Relaxed surfaces of MgSc3In4 (P4/mmm)

Miller indices refer to the conventional cell with roughly a = 6.4 Å, c = 4.4 Å. A slab's termination, or an adsorbate's site, needn't be the most stable one. Unless it was free, the lattice is the bulk crystal's, which may come from another functional.

A (201) slab (16 In, 4 Mg and 12 Sc atoms), relaxed in r2SCAN:
32
Lattice="6.3658 0 0 0 10.8144 0 0 0 22.6317" pbc="T T F"
Mg 0 0.024 7.322
In 1.597 2.648 7.338
In 4.769 2.648 7.338
Sc 3.183 5.351 7.411
In 1.607 8.036 7.366
In 4.759 8.036 7.366
Sc 0 5.361 7.498
Sc 3.183 10.795 7.6
In 1.551 0.857 9.989
In 4.815 0.857 9.989
Sc 3.183 3.551 10.032
In 1.593 6.259 9.994
In 4.773 6.259 9.994
Sc 0 8.975 10.026
Mg 0 3.54 10.059
Sc 3.183 8.948 10.083
Sc 3.183 1.653 12.548
Sc 0 1.626 12.605
In 1.593 4.341 12.637
In 4.773 4.341 12.637
Sc 3.183 7.049 12.599
Mg 0 7.061 12.573
In 1.551 9.744 12.643
In 4.815 9.744 12.643
Sc 3.183 10.621 15.033
Sc 0 5.24 15.134
Sc 3.183 5.249 15.22
In 1.606 2.564 15.266
In 4.76 2.564 15.266
In 1.597 7.953 15.294
In 4.769 7.953 15.294
Mg 0 10.577 15.311

A (110) slab (24 In, 6 Mg and 18 Sc atoms), relaxed in r2SCAN with the first 16 atoms held:
48
Lattice="8.7424 0 0 0 9.0026 0 0 0 26.1642" pbc="T T F"
Mg 0 0 11.951
Mg 4.371 0 11.951
In 2.186 2.24 11.951
In 6.557 2.24 11.951
Sc 0 4.501 11.951
Sc 4.371 4.501 11.951
In 2.186 6.763 11.951
In 6.557 6.763 11.951
In 2.186 0 14.191
In 6.557 0 14.191
Sc 0 2.251 14.202
Sc 4.371 2.251 14.202
In 2.186 4.501 14.213
In 6.557 4.501 14.213
Sc 0 6.752 14.202
Sc 4.371 6.752 14.202
Sc 0 0 7.304
Sc 4.371 0 7.304
In 2.186 2.178 7.442
In 6.557 2.178 7.442
In 2.186 6.824 7.442
In 6.557 6.824 7.442
Mg 0 4.501 7.46
Mg 4.371 4.501 7.46
In 2.186 4.501 9.598
In 6.557 4.501 9.598
In 2.186 0 9.654
In 6.557 0 9.654
Sc 0 2.241 9.709
Sc 4.371 2.241 9.709
Sc 0 6.761 9.709
Sc 4.371 6.761 9.709
Sc 0 0 16.444
Sc 4.371 0 16.444
In 2.186 2.26 16.516
In 6.557 2.26 16.516
Mg 0 4.501 16.488
Mg 4.371 4.501 16.488
In 2.186 6.742 16.516
In 6.557 6.742 16.516
In 2.186 0 18.701
In 6.557 0 18.701
Sc 0 2.249 18.701
Sc 4.371 2.249 18.701
Sc 0 6.754 18.701
Sc 4.371 6.754 18.701
In 2.186 4.501 18.783
In 6.557 4.501 18.783

A (111) slab (32 In, 8 Mg and 24 Sc atoms), relaxed in r2SCAN:
64
Lattice="9.0026 0 0 0 12.5489 0 0 0 27.4589" pbc="T T F"
Sc 0 6.46 7.506
Mg 0 0.136 7.567
In 0 3.364 7.567
In 0 9.549 7.588
In 2.213 1.633 8.877
In 6.789 1.633 8.877
In 2.242 7.861 8.928
In 6.76 7.861 8.928
Sc 2.21 4.764 9.076
Sc 6.793 4.764 9.076
Sc 2.191 11.028 9.136
Sc 6.812 11.028 9.136
In 4.501 6.192 10.442
Mg 4.501 9.307 10.443
Sc 4.501 3.027 10.522
In 4.501 12.443 10.5
In 0 -0.001 10.636
In 0 6.278 10.604
Mg 0 3.086 10.669
Sc 0 9.382 10.748
Sc 2.282 1.421 12.168
Sc 6.72 1.421 12.168
In 2.248 4.568 12.152
In 6.754 4.568 12.152
Sc 2.274 7.716 12.16
Sc 6.729 7.716 12.16
In 2.291 10.864 12.193
In 6.712 10.864 12.193
In 4.501 9.246 13.647
In 4.501 2.939 13.708
Mg 0 6.091 13.714
Sc 4.501 6.077 13.673
Mg 4.501 12.364 13.745
In 0 2.967 13.75
In 0 9.209 13.812
Sc 0 12.379 13.786
In 2.253 1.338 15.307
In 6.75 1.338 15.307
Sc 2.219 4.485 15.291
Sc 6.784 4.485 15.291
In 2.211 7.591 15.266
In 6.792 7.591 15.266
Sc 2.227 10.739 15.299
Sc 6.775 10.739 15.299
Sc 4.501 9.073 16.711
Mg 4.501 2.82 16.789
In 4.501 5.907 16.823
Sc 0 2.879 16.937
In 4.501 12.177 16.854
In 0 6.013 16.959
Mg 0 9.148 17.016
In 0 12.263 17.017
Sc 2.311 7.427 18.323
Sc 6.692 7.427 18.323
Sc 2.291 1.143 18.383
Sc 6.711 1.143 18.383
In 2.259 10.594 18.53
In 6.743 10.594 18.53
In 2.289 4.274 18.582
In 6.714 4.274 18.582
In 4.501 2.543 19.891
Mg 4.501 5.77 19.892
In 4.501 8.907 19.871
Sc 4.501 11.995 19.953

A (101) slab (24 In, 6 Mg and 18 Sc atoms), relaxed in r2SCAN:
48
Lattice="6.3658 0 0 0 15.4442 0 0 0 25.7103" pbc="T T F"
Mg 0 2.981 7.652
Sc 3.183 2.911 7.759
In 1.601 5.403 8.267
In 4.764 5.403 8.267
In 1.533 13.049 8.47
In 4.833 13.049 8.47
Sc 3.183 0.05 9.265
Sc 0 0.057 9.301
Sc 3.183 7.809 9.268
Sc 0 7.767 9.394
In 1.579 10.325 9.87
In 4.786 10.325 9.87
In 1.569 2.522 10.243
In 4.797 2.522 10.243
Mg 0 5.011 11.034
Sc 3.183 12.734 11.044
Sc 3.183 5.018 11.089
Mg 0 12.705 11.109
In 1.587 7.494 11.985
In 4.779 7.494 11.985
In 1.581 15.256 11.98
In 4.785 15.256 11.98
Sc 3.183 10.038 12.747
Sc 0 10.032 12.794
Sc 0 2.339 12.916
Sc 3.183 2.334 12.964
In 1.587 4.878 13.725
In 4.779 4.878 13.725
In 1.581 12.56 13.729
In 4.785 12.56 13.729
Sc 3.183 7.353 14.622
Mg 0 15.111 14.601
Mg 0 7.361 14.676
Sc 3.183 15.082 14.666
In 1.568 9.849 15.468
In 4.797 9.849 15.468
In 1.579 2.047 15.841
In 4.786 2.047 15.841
Sc 0 4.605 16.317
Sc 3.183 4.563 16.443
Sc 0 12.315 16.409
Sc 3.183 12.322 16.445
In 1.533 14.767 17.24
In 4.832 14.767 17.24
In 1.601 6.969 17.443
In 4.765 6.969 17.443
Sc 3.183 9.462 17.952
Mg 0 9.392 18.06

A (211) slab (40 In, 10 Mg and 30 Sc atoms), relaxed in r2SCAN:
80
Lattice="10.8144 0 0 -3.7471 13.7323 0 0 0 26.8277" pbc="T T F"
Mg -3.711 13.712 7.618
Sc -1.806 6.805 7.66
In 6.333 5.347 8.018
In -1.196 12.197 8.021
In 0.761 5.349 8.07
In 4.386 12.267 8.123
Sc 8.946 3.835 8.586
Sc 1.58 10.992 8.556
Sc 3.577 4.047 8.662
Sc 7.035 10.812 8.763
In 0.894 2.435 9.111
In -1.03 9.328 9.103
In 6.224 2.462 9.162
In 4.245 9.394 9.184
Mg 3.626 0.903 9.497
Sc 1.66 7.841 9.755
Mg 7.059 7.85 9.832
Sc 8.948 0.969 9.907
In 4.407 6.43 10.269
In 2.51 13.261 10.374
In -1.005 6.304 10.472
In -2.866 13.199 10.504
Sc 1.731 4.898 11.043
Sc 7.111 4.882 11.056
Sc -0.195 11.759 11.054
Sc 5.213 11.773 11.143
In 4.384 3.385 11.573
In 9.814 3.387 11.587
In 2.487 10.28 11.587
In 7.916 10.253 11.636
Sc 1.695 1.908 12.224
Mg 7.051 1.936 12.221
Mg -0.21 8.793 12.193
Sc 5.186 8.806 12.221
In 4.35 0.496 12.772
In 7.903 7.342 12.776
In 2.481 7.373 12.802
In 9.776 0.495 12.857
Sc -0.195 5.827 13.409
Sc 5.164 5.86 13.353
Sc 3.301 12.727 13.419
Sc -2.057 12.693 13.475
In 7.892 4.326 13.971
In 0.626 11.181 14.027
In 2.504 4.325 14.057
In 6.018 11.211 14.051
Mg -0.197 2.885 14.607
Sc 5.159 2.912 14.604
Sc -2.079 9.747 14.606
Mg 3.317 9.761 14.635
In 7.854 1.434 15.241
In 0.62 8.274 15.241
In 6.004 8.3 15.191
In 2.47 1.437 15.256
Sc 8.708 6.781 15.684
Sc 3.302 6.795 15.774
Sc 1.376 13.655 15.785
Sc 6.809 13.671 15.771
In 5.972 5.355 16.323
In 4.111 12.249 16.355
In 0.598 5.292 16.455
In -1.3 12.123 16.558
Sc 8.721 3.852 16.921
Mg 6.862 10.703 16.995
Sc 1.446 10.712 17.073
Mg 3.23 3.918 17.333
In -1.138 9.16 17.644
In 0.631 2.359 17.666
In 5.961 2.385 17.717
In 4.137 9.226 17.725
Sc 6.886 7.741 18.064
Sc 3.277 0.773 18.167
Sc 8.723 0.985 18.242
Sc 1.526 7.563 18.272
In -1.28 6.287 18.704
In 4.303 6.359 18.808
In -3.225 13.206 18.809
In 2.347 13.203 18.758
Mg 6.816 4.841 19.208
Sc 4.914 11.748 19.167

A (111) slab (32 In, 8 Mg and 24 Sc atoms), relaxed in r2SCAN with the first 32 atoms held:
64
Lattice="9.0026 0 0 0 12.5489 0 0 0 25.8833" pbc="T T F"
Sc 2.251 1.431 10.586
Sc 6.752 1.431 10.586
In 2.24 4.568 10.586
In 6.763 4.568 10.586
Sc 2.251 7.705 10.586
Sc 6.752 7.705 10.586
In 2.262 10.842 10.586
In 6.741 10.842 10.586
In 0 2.961 12.146
In 4.501 9.236 12.146
In 4.501 2.945 12.161
Mg 0 6.09 12.154
Sc 4.501 6.09 12.154
In 0 9.22 12.161
Sc 0 12.365 12.154
Mg 4.501 12.365 12.154
In 2.262 1.339 13.722
In 6.741 1.339 13.722
Sc 2.251 4.476 13.722
Sc 6.752 4.476 13.722
In 2.24 7.613 13.722
In 6.763 7.613 13.722
Sc 2.251 10.75 13.722
Sc 6.752 10.75 13.722
Sc 0 2.861 15.29
Mg 4.501 2.861 15.29
In 0 6.006 15.282
In 4.501 5.991 15.297
Mg 0 9.136 15.29
Sc 4.501 9.136 15.29
In 0 12.265 15.297
In 4.501 12.281 15.282
In 2.257 1.678 7.388
In 6.746 1.678 7.388
In 2.244 7.952 7.388
In 6.758 7.952 7.388
Sc 2.207 4.816 7.535
Sc 6.796 4.816 7.535
Sc 2.295 11.09 7.535
Sc 6.708 11.09 7.535
In 0 0.016 8.793
In 4.501 6.291 8.793
In 4.501 0.007 8.92
In 0 6.282 8.92
Mg 0 3.108 9.023
Sc 4.501 3.135 8.979
Sc 0 9.41 8.979
Mg 4.501 9.383 9.023
Sc 2.234 1.127 16.799
Sc 6.769 1.127 16.799
Sc 2.268 7.401 16.799
Sc 6.735 7.401 16.799
In 2.325 4.246 17.095
In 6.678 4.246 17.095
In 2.176 10.521 17.095
In 6.826 10.521 17.095
In 4.501 2.471 18.32
In 0 8.745 18.32
Sc 0 5.693 18.4
Mg 4.501 5.819 18.393
Sc 4.501 11.967 18.4
Mg 0 12.094 18.393
In 0 2.658 18.482
In 4.501 8.932 18.482

A (101) slab (24 In, 6 Mg and 18 Sc atoms), relaxed in r2SCAN with the first 16 atoms held:
48
Lattice="6.3658 0 0 0 15.4442 0 0 0 24.8051" pbc="T T F"
Mg 0 2.474 11.053
Sc 3.183 2.474 11.053
Mg 0 10.196 11.053
Sc 3.183 10.196 11.053
In 1.584 5.017 11.959
In 4.782 5.017 11.959
In 1.584 12.739 11.959
In 4.782 12.739 11.959
Sc 0 7.573 12.855
Sc 3.183 7.573 12.855
Sc 0 15.295 12.855
Sc 3.183 15.295 12.855
In 1.584 2.406 13.752
In 4.782 2.406 13.752
In 1.584 10.128 13.752
In 4.782 10.128 13.752
Mg 0 0.291 7.542
Mg 0 8.013 7.542
Sc 3.183 0.281 7.671
Sc 3.183 8.003 7.671
In 1.577 2.735 8.235
In 4.789 2.735 8.235
In 1.577 10.457 8.235
In 4.789 10.457 8.235
Sc 3.183 5.143 9.236
Sc 3.183 12.865 9.236
Sc 0 5.173 9.275
Sc 0 12.895 9.275
In 1.562 7.695 10.167
In 4.804 7.695 10.167
In 1.562 15.417 10.167
In 4.804 15.417 10.167
Mg 0 4.924 14.545
Mg 0 12.646 14.545
Sc 3.183 4.892 14.573
Sc 3.183 12.614 14.573
In 1.574 7.175 15.8
In 4.792 7.175 15.8
In 1.574 14.898 15.8
In 4.792 14.898 15.8
Sc 0 1.96 16.298
Sc 0 9.682 16.298
Sc 3.183 1.888 16.415
Sc 3.183 9.61 16.415
In 1.572 4.368 17.098
In 4.794 4.368 17.098
In 1.572 12.09 17.098
In 4.794 12.09 17.098

A (100) slab (16 In, 4 Mg and 12 Sc atoms), relaxed in r2SCAN with the first 16 atoms held:
32
Lattice="6.3658 0 0 0 8.7424 0 0 0 26.0479" pbc="T T F"
Sc 0 0 10.633
Sc 3.183 0 10.633
Sc 0 4.371 10.633
Sc 3.183 4.371 10.633
In 1.584 2.186 12.232
In 4.782 2.186 12.232
In 1.584 6.557 12.232
In 4.782 6.557 12.232
Mg 0 0 13.816
Sc 3.183 0 13.816
Mg 0 4.371 13.816
Sc 3.183 4.371 13.816
In 1.584 2.186 15.399
In 4.782 2.186 15.399
In 1.584 6.557 15.399
In 4.782 6.557 15.399
Mg 0 0 7.471
Mg 0 4.371 7.471
Sc 3.183 0 7.611
Sc 3.183 4.371 7.611
In 1.562 2.186 8.918
In 4.804 2.186 8.918
In 1.562 6.557 8.918
In 4.804 6.557 8.918
Sc 0 0 17.011
Sc 0 4.371 17.011
Sc 3.183 0 17.097
Sc 3.183 4.371 17.097
In 1.57 2.186 18.502
In 4.796 2.186 18.502
In 1.57 6.557 18.502
In 4.796 6.557 18.502

A (211) slab (40 In, 10 Mg and 30 Sc atoms, net moment 1.1 μB), relaxed in r2SCAN with the first 32 atoms held:
80
Lattice="10.8144 0 0 -3.7471 13.7323 0 0 0 28.6081" pbc="T T F"
In -1.262 6.292 12.221
In 4.155 6.287 12.209
In -3.126 13.153 12.209
In 2.272 13.158 12.221
Sc 1.447 4.821 12.809
Mg 6.854 4.821 12.809
Mg -0.427 11.687 12.809
Sc 4.98 11.687 12.809
In 4.155 3.351 13.396
In 9.553 3.355 13.408
In 2.272 10.221 13.408
In 7.688 10.217 13.396
Sc 1.447 1.87 14.001
Sc 6.854 1.87 14.001
Sc -0.427 8.736 14.001
Sc 4.98 8.736 14.001
In 4.155 0.385 14.595
In 9.553 0.39 14.607
In 2.272 7.256 14.607
In 7.688 7.251 14.595
Mg -0.427 5.785 15.194
Sc 4.98 5.785 15.194
Sc -2.301 12.652 15.194
Mg 3.107 12.652 15.194
In 2.272 4.319 15.794
In 7.688 4.315 15.782
In 0.408 11.181 15.782
In 5.806 11.186 15.794
Sc -0.427 2.834 16.387
Sc 4.98 2.834 16.387
Sc -2.301 9.701 16.387
Sc 3.107 9.701 16.387
In 6.182 11.234 7.587
Sc -2.067 9.846 8.205
Mg 3.378 9.771 8.152
In 0.59 8.333 8.587
In 6.021 8.324 8.563
Sc 8.728 6.843 9.206
Sc 6.966 13.553 9.312
Sc 3.325 6.88 9.355
In 6 5.328 9.692
In 4.191 12.233 9.692
In 0.567 5.375 9.766
In -1.23 12.2 9.832
Mg 3.37 3.818 10.317
Sc 8.714 3.897 10.446
Sc 1.441 10.816 10.43
Mg 6.884 10.69 10.531
In 0.623 2.373 10.841
In 6.004 2.357 10.91
In -1.214 9.269 11.028
In 4.154 9.284 11.038
Sc 3.328 0.86 11.579
Sc 8.708 0.903 11.561
Sc 6.884 7.755 11.649
Sc 1.452 7.796 11.664
In 2.255 1.302 17.004
In 7.659 1.377 16.97
In 0.367 8.24 17.049
In 5.826 8.218 17.147
Sc 8.519 6.729 17.545
Sc 1.178 13.586 17.527
Mg 6.626 13.625 17.522
Mg 3.031 6.824 17.801
In 3.885 12.157 18.118
In 0.43 5.296 18.299
In 5.858 5.282 18.262
In -1.532 12.061 18.292
Sc 3.077 3.725 18.667
Sc 6.595 10.696 18.742
Sc 8.537 3.813 18.786
Sc 1.153 10.618 18.861
In 5.831 2.315 19.408
In 3.905 9.342 19.373
In 0.427 2.28 19.482
Mg 3.059 0.724 19.913
Sc 8.499 0.859 19.877
In -3.514 13.092 20.473
In 2.115 13.107 20.477
Sc 4.641 11.666 21.032

A (210) slab (32 In, 8 Mg and 24 Sc atoms), relaxed in r2SCAN with the first 20 atoms held:
64
Lattice="8.7424 0 0 0 14.2343 0 0 0 26.3014" pbc="T T F"
In 2.186 2.139 11.713
In 6.557 2.139 11.713
In 2.186 9.263 11.727
In 6.557 9.263 11.727
Sc 0 4.27 12.435
Sc 4.371 4.27 12.435
Mg 0 11.387 12.435
Mg 4.371 11.387 12.435
In 2.186 13.512 13.144
In 6.557 13.512 13.144
In 2.186 6.402 13.158
In 6.557 6.402 13.158
Sc 0 1.423 13.859
Sc 4.371 1.423 13.859
Sc 0 8.541 13.859
Sc 4.371 8.541 13.859
In 2.186 3.569 14.574
In 6.557 3.569 14.574
In 2.186 10.679 14.56
In 6.557 10.679 14.56
In 2.186 10.915 7.585
In 6.557 10.915 7.585
Sc 0 13.007 8.067
Sc 4.371 13.007 8.067
Sc 0 5.957 8.39
Sc 4.371 5.957 8.39
In 2.186 7.997 8.824
In 6.557 7.997 8.824
In 2.186 0.657 8.899
In 6.557 0.657 8.899
Mg 0 2.749 9.527
Mg 4.371 2.749 9.527
Sc 0 10.008 9.552
Sc 4.371 10.008 9.552
In 2.186 4.875 10.173
In 6.557 4.875 10.173
In 2.186 12.158 10.331
In 6.557 12.158 10.331
Sc 0 0.005 11.067
Sc 4.371 0.005 11.067
Sc 0 7.143 11.055
Sc 4.371 7.143 11.055
Sc 0 12.796 15.183
Sc 4.371 12.796 15.183
Mg 0 5.682 15.261
Mg 4.371 5.682 15.261
In 2.186 7.816 15.974
In 6.557 7.816 15.974
In 2.186 0.8 16.218
In 6.557 0.8 16.218
Sc 0 2.916 16.731
Sc 4.371 2.916 16.731
Sc 0 10.001 16.848
Sc 4.371 10.001 16.848
In 2.186 12.007 17.334
In 6.557 12.007 17.334
In 2.186 4.98 17.409
In 6.557 4.98 17.409
Mg 0 14.004 17.951
Mg 4.371 14.004 17.951
Sc 0 7 18.081
Sc 4.371 7 18.081
In 2.186 9.033 18.774
In 6.557 9.033 18.774

A (001) slab (16 In, 4 Mg and 12 Sc atoms, net moment 1.5 μB), relaxed in r2SCAN with the first 16 atoms held:
32
Lattice="6.3658 0 0 0 6.3658 0 0 0 30.1991" pbc="T T F"
In 1.584 1.584 11.821
In 4.782 1.584 11.821
In 1.584 4.782 11.821
In 4.782 4.782 11.821
Mg 0 0 14.007
Sc 3.183 0 14.007
Sc 0 3.183 14.007
Sc 3.183 3.183 14.007
In 1.584 1.584 16.192
In 4.782 1.584 16.192
In 1.584 4.782 16.192
In 4.782 4.782 16.192
Mg 0 0 18.378
Sc 3.183 0 18.378
Sc 0 3.183 18.378
Sc 3.183 3.183 18.378
In 1.52 1.52 7.536
In 4.845 1.52 7.536
In 1.52 4.845 7.536
In 4.845 4.845 7.536
Sc 3.183 3.183 9.539
Sc 3.183 0 9.63
Sc 0 3.183 9.63
Mg 0 0 9.773
In 1.556 1.556 20.557
In 4.809 1.556 20.557
In 1.556 4.809 20.557
In 4.809 4.809 20.557
Sc 3.183 0 22.623
Sc 0 3.183 22.623
Sc 3.183 3.183 22.647
Mg 0 0 22.916

A (210) slab (32 In, 8 Mg and 24 Sc atoms), relaxed in r2SCAN with the first 24 atoms held:
64
Lattice="8.7424 0 0 0 14.2343 0 0 0 27.0096" pbc="T T F"
Sc 0 5.694 11.72
Sc 4.371 5.694 11.72
Sc 0 12.811 11.72
Sc 4.371 12.811 11.72
In 2.186 0.722 12.435
In 6.557 0.722 12.435
In 2.186 7.832 12.422
In 6.557 7.832 12.422
Mg 0 2.847 13.144
Mg 4.371 2.847 13.144
Sc 0 9.964 13.144
Sc 4.371 9.964 13.144
In 2.186 4.972 13.852
In 6.557 4.972 13.852
In 2.186 12.096 13.866
In 6.557 12.096 13.866
Sc 0 0 14.567
Sc 4.371 0 14.567
Sc 0 7.117 14.567
Sc 4.371 7.117 14.567
In 2.186 2.139 15.268
In 6.557 2.139 15.268
In 2.186 9.263 15.282
In 6.557 9.263 15.282
Mg 0 0.412 7.596
Mg 4.371 0.412 7.596
In 2.186 2.354 8.249
In 6.557 2.354 8.249
Sc 0 4.375 8.718
Sc 4.371 4.375 8.718
Sc 0 11.584 9.01
Sc 4.371 11.584 9.01
In 2.186 13.628 9.391
In 6.557 13.628 9.391
In 2.186 6.327 9.558
In 6.557 6.327 9.558
Mg 0 8.434 10.216
Mg 4.371 8.434 10.216
Sc 0 1.479 10.405
Sc 4.371 1.479 10.405
In 2.186 10.546 10.852
In 6.557 10.546 10.852
In 2.186 3.599 10.991
In 6.557 3.599 10.991
Sc 0 4.314 16.032
Sc 4.371 4.314 16.032
Mg 0 11.368 15.969
Mg 4.371 11.368 15.969
In 2.186 13.486 16.686
In 6.557 13.486 16.686
In 2.186 6.411 16.765
In 6.557 6.411 16.765
Sc 0 8.565 17.386
Sc 4.371 8.565 17.386
Sc 0 1.403 17.552
Sc 4.371 1.403 17.552
In 2.186 3.455 18.034
In 6.557 3.455 18.034
In 2.186 10.601 18.114
In 6.557 10.601 18.114
Sc 0 12.645 18.791
Sc 4.371 12.645 18.791
In 2.186 0.45 19.48
In 6.557 0.45 19.48
